Relaxed structures: amorphous SiO2/HfO2 with an oxide layer of 75% Sn and 25% Dy

Each slab has the added oxide between SiO2 below and HfO2 above. Learned potentials melted, quenched and relaxed it. DFT then relaxed only its middle, for up to 12 steps.

A slab (Dy2Hf24O111Si24Sn6), relaxed in r2SCAN:
167
Lattice="10.5 0 0 0 10.5 0 0 0 29" pbc="T T F"
O 6.88 1.986 5.161
O 9.453 3.037 5.151
O 0.9 5.006 5.255
O 8.8 5.603 5.376
O 7.811 8.13 5.397
O 8.746 0.333 5.535
O 3.539 5.602 5.553
Si 8.409 1.913 5.737
O 6.226 5.941 5.655
O 4.389 0.881 5.814
Si 9.922 4.499 5.771
O 1.839 7.519 5.765
O 4.967 3.49 5.86
Si 2.026 5.938 6.019
Si 7.684 6.596 5.998
Si 5.539 1.998 6.084
O 10.185 8.838 6.084
Si 8.664 9.329 6.145
O 2.057 10.131 6.066
Si 4.941 5.082 6.171
Si 1.22 8.806 6.508
Si 3.386 0.126 6.855
O 8.416 2.32 7.308
O 10.035 4.465 7.4
O 3.985 9.291 7.541
O 5.978 1.661 7.63
O 1.813 5.718 7.619
O 7.998 6.759 7.612
O 8.048 9.364 7.665
O 4.933 5.23 7.775
O 3.024 1.074 8.099
O 1.264 8.725 8.13
O 1.68 3.224 8.197
Si 0.859 4.606 8.314
O 5.887 7.891 8.324
Si 7.259 2.281 8.424
Si 7.469 8.053 8.464
Si 4.512 8.521 8.842
Si 2.815 2.399 8.968
O 4.208 3.146 9.122
O 6.714 3.716 9.055
Si 5.21 4.388 9.12
O 10.164 0.014 9.238
O 3.499 7.378 9.374
Si 0.71 9.297 9.539
O 7.855 1.419 9.626
O 0.431 4.921 9.783
O 8.02 7.731 9.973
O 4.897 9.456 10.136
Si 9.285 0.947 10.219
O 4.801 5.348 10.39
O 10.449 8.215 10.444
O 2.322 2.205 10.481
O 1.891 9.831 10.519
O 10.178 2.227 10.645
Si 3.68 6.5 10.738
Si 9.186 7.487 11.137
Si 0.778 5.264 11.309
O 2.256 5.96 11.29
Si 1.072 2.354 11.481
O 8.836 0.228 11.587
O 9.944 6.119 11.69
Si 4.765 9.102 11.715
O 4.23 7.56 11.858
O 0.954 3.85 12.13
Si 2.027 10.116 12.126
O 3.689 10.163 12.39
O 1.316 1.065 12.459
O 8.429 7.952 12.476
O 6.143 9.173 12.532
O 5.762 1.518 12.614
Sn 7.624 1.268 12.752
O 1.583 8.892 13.053
Si 7.398 8.683 13.455
O 8.029 10.102 13.987
O 8.269 2.294 14.265
Dy 4.437 1.093 14.354
O 3.5 2.909 14.708
O 6.922 7.909 14.797
Hf 2.591 8.606 14.785
O 9.695 7.231 14.852
O 2.421 0.19 14.991
O 4.466 9.031 15.133
O 2.469 6.577 15.261
Sn 8.129 0.669 15.735
O 10.042 1.373 15.723
O 8.063 4.853 15.723
O 0.593 4.619 15.841
O 6.042 0.598 15.869
Hf 9.377 3.457 16.017
Sn 8.13 6.764 15.969
Sn 0.636 6.618 16.051
Dy 2.926 4.144 16.177
O 1.252 8.686 16.311
Hf 1.289 0.808 16.484
Hf 5.59 8.917 16.775
O 7.828 2.305 16.87
O 1.638 2.613 17.189
O 6.696 7.181 17.327
O 7.814 9.893 17.3
O 9.612 6.82 17.442
O 4.599 2.784 17.482
O 4.159 7.669 17.634
O 2.561 0.017 17.863
Hf 6.25 1.603 17.926
O 10.454 10.372 17.94
O 9.77 3.601 18.014
O 5.183 10.292 18.181
Hf 1.383 8.945 18.378
O 1.481 6.931 18.513
O 2.907 4.708 18.763
O 6.595 3.438 18.937
Hf 1.211 3.271 19.098
Hf 8.916 10.095 19.187
Hf 4.488 3.517 19.341
Hf 3.558 6.952 19.343
O 7.888 1.288 19.37
Hf 9.889 6.719 19.427
Sn 6.735 6.861 19.37
Sn 3.708 0.24 19.52
Hf 8.511 3.297 19.534
O 8.18 5.481 19.547
O 8.209 8.208 19.473
O 2.782 2.096 19.653
O 5.197 5.49 19.839
O 2.835 8.864 19.802
O 5.229 1.59 19.938
O 5.37 8.193 19.936
O 0.046 8.687 19.915
O 10.463 1.953 19.952
O 0.257 4.978 19.99
O 4.043 3.405 21.579
O 9.292 3.4 21.571
O 4.043 6.905 21.578
O 9.29 6.903 21.571
O 4.044 10.407 21.579
O 9.293 10.405 21.575
O 1.323 3.406 21.767
O 6.572 3.407 21.773
O 1.322 6.904 21.771
O 6.572 6.908 21.778
O 1.323 10.404 21.77
O 6.573 10.409 21.773
Hf 0.208 1.654 22.052
Hf 5.457 1.658 22.062
Hf 0.21 5.153 22.053
Hf 5.46 5.157 22.063
Hf 0.21 8.655 22.055
Hf 5.461 8.659 22.061
Hf 2.793 3.404 23.162
Hf 8.048 3.405 23.16
Hf 2.796 6.904 23.163
Hf 8.05 6.905 23.163
Hf 2.795 10.404 23.162
Hf 8.047 10.407 23.162
O 4.093 1.655 23.539
O 9.345 1.655 23.531
O 4.094 5.156 23.538
O 9.346 5.153 23.528
O 9.346 8.65 23.531
O 4.094 8.654 23.535
O 1.651 1.657 23.578
O 6.902 1.658 23.587
O 1.651 5.154 23.584
O 6.904 5.156 23.589
O 1.651 8.655 23.585
O 6.904 8.661 23.588

A slab (Dy2Hf24O111Si24Sn6), relaxed in r2SCAN:
167
Lattice="10.5 0 0 0 10.5 0 0 0 30" pbc="T T F"
O 8.882 0.385 5.368
O 0.942 1.291 5.462
O 3.593 0.827 5.595
O 0.524 9.231 5.591
O 6.196 0.616 5.681
O 0.556 6.672 5.822
Si 10.387 0.167 5.948
O 2.601 3.229 6.103
Si 7.65 1.052 6.214
Si 2.325 1.642 6.204
O 7.774 2.646 6.161
O 9.667 4.363 6.319
O 2.803 8.039 6.327
Si 1.197 8.036 6.443
O 5.389 7.23 6.51
Si 4.857 0.524 6.579
O 7.023 5.058 6.584
Si 8.195 3.984 6.94
O 4.294 5.002 6.915
Si 0.125 5.529 6.889
Si 5.708 5.776 7.172
Si 4.173 8.086 7.188
Si 2.924 4.26 7.319
O 4.696 9.592 7.28
O 1.544 5.079 7.549
O 10.269 0.291 7.558
O 7.701 0.554 7.766
O 2.305 1.253 7.807
O 4.858 1.587 7.837
O 9.619 6.216 7.983
O 0.794 8.129 8.041
O 8.339 3.732 8.537
O 8.791 8.791 8.463
Si 8.999 10.402 8.468
Si 3.509 1.893 8.714
O 3.242 3.494 8.724
O 3.883 7.493 8.681
Si 9.894 7.629 8.719
O 5.988 5.991 8.759
Si 5.018 6.873 9.695
O 6.83 2.12 9.914
O 9.411 0.375 9.964
Si 7.795 3.441 10.018
O 3.344 1.579 10.301
O 10.075 7.298 10.285
O 5.998 7.909 10.392
O 9.116 3.071 10.848
O 6.942 4.578 10.813
O 1.784 6.007 10.848
O 4.358 6.035 10.902
O 5.851 10.325 11.03
Si 6.461 1.292 11.24
O 1.133 2.912 11.289
O 8.199 9.058 11.275
Si 6.596 8.933 11.442
Si 2.661 2.429 11.549
Si 0.355 6.525 11.471
Si 9.005 10.442 11.471
O 3.426 3.908 11.694
Si 3.042 5.507 11.691
Si 10.248 3.521 11.887
O 7.876 1.019 12.031
O 10.178 5.136 11.962
O 5.578 2.23 12.186
Sn 5.89 4.28 12.439
O 10.049 0.041 12.689
O 0.569 7.526 12.693
O 2.706 1.533 12.858
O 6.428 8.516 12.984
O 2.927 6.027 13.249
O 5.582 6.121 13.324
O 9.961 2.987 13.395
O 2.508 9.507 13.58
O 7.31 3.499 13.68
O 8.06 6.364 13.745
Si 6.696 7.22 13.915
Si 3.121 0.435 14.014
O 4.761 0.365 13.993
O 4.713 3.717 14.027
Sn 9.268 1.261 14.07
Sn 1.861 7.776 14.148
Hf 5.833 1.934 14.411
O 7.491 0.685 14.721
Sn 8.138 4.771 15.015
Hf 4.266 5.521 14.957
O 6.345 7.727 15.443
O 2.708 0.963 15.465
O 3.285 7.368 15.561
O 0.537 7.816 15.624
O 10.316 1.206 15.729
O 10.457 4.606 15.809
O 6.128 5.11 15.819
O 3.067 4.494 16.052
O 8.23 3.12 16.197
O 8.513 6.265 16.334
O 5.529 1.639 16.356
Dy 6.625 9.928 16.54
Sn 10.348 2.853 16.754
Sn 10.47 6.37 16.77
Hf 6.681 6.522 17.306
Dy 3.421 1.103 17.431
O 4.619 9.558 17.361
Hf 3.246 8.157 17.584
Hf 6.671 2.82 17.718
O 1.666 2.888 17.838
O 4.606 6.383 17.765
O 7.522 0.997 17.904
Hf 3.448 4.675 17.941
O 1.754 6.318 17.887
O 7.466 8.289 17.872
O 1.989 9.716 17.899
O 7.279 4.736 18.105
O 4.703 3.186 18.174
O 9.62 2.897 18.648
O 9.731 6.393 18.693
O 9.726 9.869 18.89
Hf 8.656 0.996 19.599
Hf 8.61 4.679 19.64
Hf 8.639 8.239 19.592
O 2.717 1.159 19.732
O 2.843 7.969 19.673
Hf 1.189 9.892 19.738
O 7.299 2.85 19.843
O 2.696 4.626 19.831
Hf 1.2 2.838 19.863
Hf 1.188 6.383 19.904
O 7.423 6.423 19.984
O 7.41 9.878 20.076
O 0.176 1.169 20.285
O 0.143 4.613 20.278
O 0.224 8.1 20.308
O 4.706 2.865 21.143
O 4.721 6.35 21.117
O 4.705 9.862 21.094
Hf 3.725 1.104 21.622
O 8.163 1.202 21.604
O 8.126 4.569 21.595
Hf 3.754 8.116 21.639
O 8.171 8.111 21.62
O 2.21 9.829 21.643
O 2.228 2.872 21.688
Hf 3.775 4.606 21.703
O 2.238 6.376 21.699
Hf 6.652 2.865 21.958
Hf 6.651 6.369 21.957
Hf 6.652 9.867 21.961
O 5.761 1.116 22.583
O 10.237 2.857 22.614
O 5.763 4.617 22.576
O 10.236 6.362 22.617
O 5.761 8.116 22.584
O 10.236 9.86 22.626
Hf 9.173 1.114 23.33
Hf 9.175 4.615 23.317
Hf 9.174 8.115 23.326
O 2.814 1.113 23.503
O 2.816 4.616 23.502
O 2.818 8.115 23.514
Hf 1.487 2.862 23.55
Hf 1.488 6.363 23.552
Hf 1.488 9.86 23.556
O 7.959 2.864 23.677
O 7.957 6.359 23.673
O 7.957 9.861 23.683
O 0.448 1.115 24.399
O 0.448 4.61 24.39
O 0.447 8.109 24.398

A slab (Dy2Hf24O111Si24Sn6), relaxed in r2SCAN:
167
Lattice="10.5 0 0 0 10.5 0 0 0 29" pbc="T T F"
O 8.595 2.858 5.057
O 0.786 3.398 5.233
O 10.207 0.818 5.321
O 5.875 2.416 5.378
O 2.65 5.409 5.395
O 3.262 2.797 5.531
O 3.583 8.041 5.605
O 1.741 9.798 5.597
Si 10.053 2.413 5.659
O 4.184 0.282 5.817
Si 2.167 3.931 5.936
Si 7.246 3.088 5.958
O 9.866 8.601 6.015
Si 4.482 1.883 6.062
Si 0.245 10.005 6.131
O 7.181 4.684 6.24
O 5.073 6.066 6.169
Si 3.532 6.531 6.209
O 7.477 7.368 6.207
Si 3.209 9.513 6.192
Si 6.567 6.095 6.743
Si 8.673 8.107 7.039
O 10.048 2.59 7.269
O 7.49 2.323 7.367
O 2.063 4.099 7.57
O 4.572 2.184 7.651
O 2.935 6.519 7.729
O 0.291 10.341 7.721
O 3.147 9.309 7.795
O 8.343 9.506 7.834
Si 8.811 2.454 8.289
O 8.938 7.068 8.308
O 6.499 6.269 8.364
Si 2.335 5.307 8.641
Si 9.527 10.202 8.731
O 9.043 1.165 9.181
Si 4.864 1.694 9.21
O 8.852 3.755 9.196
Si 7.676 6.806 9.346
O 4.623 0.12 9.359
Si 3.355 9.618 9.351
O 1.044 5.565 9.576
O 3.53 4.947 9.696
O 6.293 1.922 10.004
O 3.705 2.415 10.081
O 9.629 9.422 10.118
O 3.812 8.286 10.162
O 2.079 10.252 10.16
O 7.08 8.006 10.252
O 8.102 5.772 10.484
Si 8.686 4.311 10.687
Si 3.508 3.806 10.838
Si 0.949 5.214 11.16
Si 7.102 1.884 11.45
O 10.071 4.464 11.488
O 8.213 0.718 11.596
O 7.786 3.346 11.569
O 2.026 3.997 11.56
Si 9.244 9.944 11.626
Si 4.035 8.304 11.774
Si 1.806 10.356 11.794
Si 6.961 8.098 11.889
O 4.565 3.94 12.035
O 1.175 6.544 12.02
O 5.532 8.892 12.145
O 0.252 10.036 12.227
O 2.183 1.335 12.3
O 3.969 6.79 12.376
O 8.348 8.811 12.374
O 2.817 9.198 12.391
O 6.108 1.921 12.735
O 6.859 6.719 12.722
Si 5.155 3.099 13.324
O 10.129 1.884 13.636
Sn 1.449 2.642 13.593
Sn 5.284 6.201 13.775
Sn 1.579 6.454 13.937
O 3.993 2.42 14.196
O 5.841 4.339 14.169
O 1.002 4.549 14.171
O 3.261 6.777 14.866
O 0.057 7.019 14.996
O 3.117 9.947 15.02
O 8.489 10.186 15.148
O 5.603 7.276 15.398
Sn 9.881 1.086 15.469
O 1.776 2.14 15.491
Dy 9.347 4.944 15.532
Sn 3.626 1.198 15.807
O 8.116 6.732 15.79
Hf 9.266 8.501 15.83
O 0.427 9.887 15.943
Hf 3.966 8.472 15.977
O 9.677 2.931 16.153
O 5.125 10.246 16.355
Hf 6.666 6.574 17.237
O 4.643 2.159 17.311
O 7.71 4.651 17.259
O 2.469 8.261 17.434
O 7.74 8.629 17.364
O 2.407 1.028 17.547
O 10.311 5.143 17.497
Dy 1.104 3.095 17.589
O 2.381 5.025 17.585
O 10.23 1.063 17.739
O 7.318 1.408 17.679
O 5.241 5.028 17.664
O 5.162 8.133 17.703
O 10.288 8.18 17.664
Hf 6.32 3.237 17.941
Sn 6.431 10.098 17.863
Hf 1.092 9.993 17.975
Hf 1.2 6.578 18.078
O 7.833 6.611 18.991
Hf 8.986 4.846 19.1
Hf 3.78 4.916 19.135
Hf 3.654 1.418 19.168
Hf 8.869 1.439 19.185
Hf 8.925 8.353 19.229
O 2.609 3.091 19.302
Hf 3.806 8.277 19.259
O 7.772 3.205 19.402
O 2.607 10.001 19.432
O 7.855 10.098 19.424
O 10.277 3.145 19.496
O 2.539 6.657 19.523
O 5.132 10.215 19.454
O 5.135 3.106 19.615
O 10.395 9.922 19.645
O 5.023 6.597 19.733
O 10.348 6.556 19.657
O 3.954 1.347 21.29
O 9.204 1.352 21.284
O 3.95 4.85 21.288
O 9.199 4.852 21.285
O 9.202 8.344 21.288
O 3.953 8.35 21.291
O 1.229 1.345 21.486
O 6.481 1.347 21.477
O 1.228 4.847 21.49
O 6.477 4.847 21.478
O 1.229 8.34 21.489
O 6.479 8.347 21.479
Hf 0.115 3.096 21.772
Hf 5.364 3.096 21.769
Hf 0.113 6.593 21.777
Hf 5.363 6.596 21.767
Hf 0.117 10.094 21.771
Hf 5.363 10.097 21.772
Hf 2.7 1.344 22.875
Hf 7.951 1.347 22.867
Hf 2.701 4.844 22.876
Hf 7.947 4.846 22.869
Hf 2.701 8.343 22.878
Hf 7.948 8.345 22.87
O 3.994 3.095 23.241
O 9.242 3.098 23.24
O 3.997 6.596 23.244
O 9.242 6.595 23.249
O 3.994 10.099 23.247
O 9.242 10.099 23.238
O 1.552 3.095 23.302
O 6.8 3.096 23.295
O 1.554 6.594 23.308
O 6.801 6.597 23.293
O 1.552 10.092 23.3
O 6.802 10.097 23.296

A slab (Dy2Hf24O111Si24Sn6), relaxed in r2SCAN:
167
Lattice="10.5 0 0 0 10.5 0 0 0 29" pbc="T T F"
O 2.804 2.815 5.204
O 8.186 3.61 5.185
O 4.209 0.537 5.415
O 5.684 2.677 5.351
O 9.304 6.249 5.441
O 0.268 4.088 5.525
O 7.726 0.898 5.569
O 0.856 7.983 5.626
Si 4.201 2.12 5.777
O 6.186 9.282 5.847
Si 7.235 2.443 5.859
Si 9.264 4.665 5.858
O 3.549 8.567 5.934
O 8.827 8.846 5.868
Si 1.425 3.113 6.095
Si 9.853 7.605 6.178
Si 4.667 9.713 6.235
Si 7.643 9.903 6.26
O 0.707 1.694 6.489
Si 2.077 8.446 6.61
O 1.689 9.894 7.214
O 4.124 2.274 7.382
O 8.797 4.752 7.413
O 7.365 2.613 7.482
O 1.978 3.761 7.481
Si 0.971 0.713 7.772
O 2.145 7.383 7.843
O 10.065 7.369 7.804
O 4.688 10.034 7.824
O 7.71 10.076 7.871
Si 2.926 2.761 8.349
Si 7.881 3.848 8.399
O 10.11 0.345 8.535
O 1.993 1.491 8.779
Si 0.854 7.152 8.807
O 6.495 4.274 9.054
Si 8.644 10.47 9.135
O 0.508 5.628 9.294
O 3.735 3.734 9.374
Si 4.349 10.191 9.384
O 9.116 3.608 9.486
O 2.801 9.702 9.685
O 4.852 1.171 9.806
O 8.034 1.248 9.99
Si 5.175 4.202 9.993
Si 10.138 4.641 10.23
O 0.808 7.965 10.194
O 8.679 9.255 10.211
O 5.264 5.699 10.544
O 4.842 9.315 10.731
O 3.335 7.247 10.945
Si 3.259 8.845 11.011
O 0.83 3.967 11.127
O 5.353 3.209 11.271
O 9.113 5.319 11.331
Si 5.017 1.625 11.361
Si 8.019 1.463 11.605
Si 4.284 6.185 11.717
Si 0.856 7.886 11.827
O 3.285 4.919 11.933
Si 8.666 9.283 11.861
O 6.442 1.219 12.109
O 8.995 0.356 12.242
O 3.694 1.149 12.15
Si 1.722 4.775 12.235
O 2.082 8.975 12.181
O 8.424 2.883 12.291
O 1.116 6.363 12.431
O 9.936 8.398 12.386
O 7.227 8.966 12.468
Si 8.614 4.515 12.655
O 5.024 6.715 13.022
O 7.082 4.767 13.145
O 1.593 4.029 13.641
O 9.518 4.774 13.927
O 4.488 9.534 14.043
Sn 3.458 0.655 14.084
Dy 6.521 2.715 14.185
Sn 6.433 9.194 14.332
O 4.517 2.221 14.544
Sn 6.296 6.088 14.464
O 7.7 7.598 14.554
O 7.076 0.569 14.682
Sn 0.685 5.405 14.842
O 2.765 5.755 15.073
O 5.382 4.506 15.33
O 2.193 1.346 15.42
O 5.363 7.593 15.584
O 10.4 7.035 15.664
Dy 3.268 3.551 15.81
O 9.905 0.737 16.102
O 7.58 5.578 16.075
Sn 3.517 7.13 16.231
O 7.295 2.649 16.284
O 0.996 4.089 16.275
Hf 8.57 7.379 16.428
O 2.155 8.502 16.374
Hf 8.029 0.687 16.5
O 7.209 9.213 16.561
Sn 1.014 1.224 17.119
Hf 6.505 4.234 17.198
O 4.722 3.41 17.641
O 9.568 8.888 17.645
O 2.133 6.141 17.763
O 4.69 6.511 17.828
Hf 0.931 7.994 17.837
O 4.375 9.527 17.803
O 2.324 2.58 17.874
O 10.054 6.146 18.037
O 10.27 2.661 18.09
Hf 5.9 8.322 18.143
O 7.481 6.92 18.22
Hf 0.839 4.463 18.251
O 1.524 10.208 18.366
O 7.952 1.048 18.474
O 7.641 4.205 18.888
Hf 3.713 2.95 19.378
O 7.01 9.26 19.433
Hf 3.305 9.719 19.43
Hf 8.865 2.579 19.472
Hf 8.719 6.077 19.527
Hf 3.431 6.239 19.485
O 2.142 7.958 19.487
Hf 8.858 9.702 19.488
O 2.268 4.456 19.654
O 4.207 1.032 19.894
O 9.959 4.428 19.978
O 4.749 4.598 20.02
O 9.721 7.889 20.021
O 4.668 7.998 19.958
O 9.877 0.901 20.087
O 3.443 2.716 21.637
O 8.694 2.724 21.64
O 3.449 6.222 21.636
O 8.697 6.221 21.642
O 3.447 9.728 21.64
O 8.698 9.721 21.641
O 0.722 2.722 21.837
O 5.972 2.72 21.834
O 0.725 6.22 21.83
O 5.975 6.223 21.838
O 0.724 9.721 21.838
O 5.976 9.722 21.831
Hf 4.857 0.97 22.124
Hf 10.11 0.971 22.125
Hf 4.861 4.471 22.12
Hf 10.108 4.471 22.125
Hf 4.862 7.973 22.122
Hf 10.11 7.97 22.125
Hf 2.195 2.72 23.224
Hf 7.443 2.72 23.224
Hf 2.196 6.219 23.219
Hf 7.447 6.22 23.227
Hf 2.196 9.721 23.226
Hf 7.445 9.721 23.224
O 3.489 0.972 23.6
O 8.737 0.973 23.595
O 1.049 4.474 23.65
O 3.49 4.47 23.59
O 6.298 4.471 23.649
O 8.74 4.473 23.6
O 3.49 7.973 23.592
O 8.74 7.971 23.598
O 1.047 0.972 23.652
O 6.296 0.97 23.651
O 1.049 7.968 23.651
O 6.299 7.974 23.652

A slab (Dy2Hf24O111Si24Sn6), relaxed in r2SCAN:
167
Lattice="10.5 0 0 0 10.5 0 0 0 29" pbc="T T F"
O 7.322 1.73 5.084
O 6.641 9.567 5.164
O 9.236 10.458 5.193
O 7.495 7.1 5.35
O 0.609 8.67 5.309
O 7.77 4.581 5.402
Si 7.697 0.242 5.636
O 1.306 0.767 5.552
O 10.034 6.24 5.615
O 2.22 6.694 5.809
O 4.83 7.526 5.752
Si 0.179 10.134 5.847
Si 6.352 8.117 5.896
O 3.028 2.708 6.023
Si 7.357 3.101 5.99
Si 8.454 5.959 5.992
O 4.219 4.967 6.112
Si 0.727 7.261 6.11
Si 3.73 6.478 6.376
O 5.844 3.1 6.608
Si 1.938 1.7 6.725
Si 4.263 3.494 6.779
O 8.655 2.882 6.919
O 7.672 0.173 7.27
O 0.671 2.4 7.525
O 6.643 8.289 7.479
O 0.143 10.117 7.478
O 8.443 6.073 7.625
O 0.541 7.594 7.71
O 2.887 0.908 7.811
O 3.634 6.554 7.974
Si 9.725 2.888 8.107
Si 7.491 9.409 8.279
O 3.903 3.24 8.371
Si 0.024 8.908 8.558
O 10.012 4.357 8.741
O 8.89 8.857 8.813
Si 3.383 1.874 9.068
Si 9.161 5.718 9.067
O 9.109 1.93 9.287
O 6.388 9.664 9.407
Si 3.896 6.18 9.556
O 4.599 1.136 9.837
O 5.318 5.431 9.841
O 10.16 6.66 9.927
O 6.894 3.295 10.027
O 0.655 9.02 10.014
O 2.268 2.46 10.104
O 2.745 5.169 10.127
O 7.925 5.63 10.088
Si 5.753 0.207 10.425
O 3.904 7.579 10.409
Si 8.031 2.207 10.455
Si 6.625 4.836 10.569
O 7.152 0.898 10.925
Si 2.466 3.829 11.009
Si 10.494 7.848 11.008
O 5.181 9.786 11.629
Si 4.66 8.162 11.728
O 8.788 2.666 11.808
O 9.214 8.378 11.803
O 3.81 3.49 11.872
O 1.185 4.063 11.981
O 1.154 7.408 12.001
O 6.046 7.459 12.016
O 6.64 4.784 12.218
Dy 7.421 8.96 12.627
O 5.876 2.102 12.995
O 3.681 8.306 13.016
Si 4.343 2.617 13.121
Sn 7.459 3.257 13.11
O 3.439 1.244 13.263
Si 0.892 4.606 13.5
O 9.897 5.262 13.72
Sn 1.994 7.594 13.737
O 2.08 5.643 13.923
O 8.213 10.375 14.312
O 4.267 3.486 14.473
O 7.596 7.712 14.524
O 1.094 3.357 14.563
Sn 3.833 0.046 14.736
O 8.258 2.637 14.764
O 0.349 7.742 14.917
O 5.533 9.66 14.93
Hf 9.19 6.624 15.042
O 2.407 9.243 15.088
Si 8.551 1.13 15.27
Sn 2.707 3.415 15.659
Sn 7.169 9.193 15.918
O 9.976 1.033 16.075
O 3.369 1.463 16.177
O 3.104 5.172 16.428
Dy 0.595 9.449 16.366
O 8.684 5.402 16.459
O 7.581 0.762 16.593
O 9.006 8.541 16.593
O 1.603 7.65 17.848
O 6.702 8.498 17.822
O 2.274 3.123 17.885
O 10.166 3.278 18.014
O 2.174 10.306 18.012
Hf 9.041 1.464 18.068
O 4.783 3.297 18.165
O 4.665 10.234 18.157
Hf 3.56 1.484 18.309
Sn 8.874 4.847 18.334
Hf 3.544 4.963 18.272
O 4.404 6.837 18.252
O 10.136 10.17 18.266
Hf 3.319 8.592 18.493
O 9.546 6.808 18.596
O 7.743 2.96 18.677
Hf 8.684 8.677 18.672
O 7.848 0.201 19.147
O 7.124 5.322 19.187
O 1.978 5.184 19.522
Hf 0.955 3.279 19.589
Hf 0.795 6.919 19.611
Hf 5.97 6.903 19.634
Hf 6.069 10.102 19.647
Hf 6.087 3.425 19.657
Hf 0.996 10.353 19.762
O 2.244 1.568 19.896
O 5.123 1.527 20.019
O 10.148 1.576 20.029
O 10.029 4.867 20.118
O 4.832 5.058 20.146
O 2.14 8.594 20.098
O 4.716 8.552 20.139
O 7.296 8.352 20.151
O 10.112 8.64 20.215
O 0.732 3.289 21.799
O 5.98 3.294 21.792
O 0.733 6.795 21.798
O 5.981 6.791 21.79
O 0.733 10.291 21.802
O 5.982 10.291 21.792
O 3.451 3.292 21.984
O 8.706 3.293 21.992
O 3.455 6.793 21.992
O 8.704 6.795 21.987
O 3.454 10.295 21.985
O 8.707 10.292 21.992
Hf 4.571 1.544 22.271
Hf 9.822 1.543 22.284
Hf 4.568 5.042 22.274
Hf 9.819 5.045 22.277
Hf 4.571 8.544 22.272
Hf 9.823 8.543 22.283
Hf 1.984 3.291 23.382
Hf 7.232 3.292 23.378
Hf 1.984 6.792 23.382
Hf 7.232 6.792 23.377
Hf 1.989 10.292 23.383
Hf 7.235 10.291 23.378
O 5.939 1.545 23.745
O 5.934 5.043 23.749
O 5.939 8.543 23.746
O 0.69 1.544 23.76
O 3.134 1.542 23.801
O 8.379 1.542 23.805
O 0.687 5.046 23.75
O 3.129 5.038 23.802
O 8.377 5.045 23.801
O 0.693 8.541 23.757
O 3.135 8.546 23.801
O 8.381 8.54 23.805
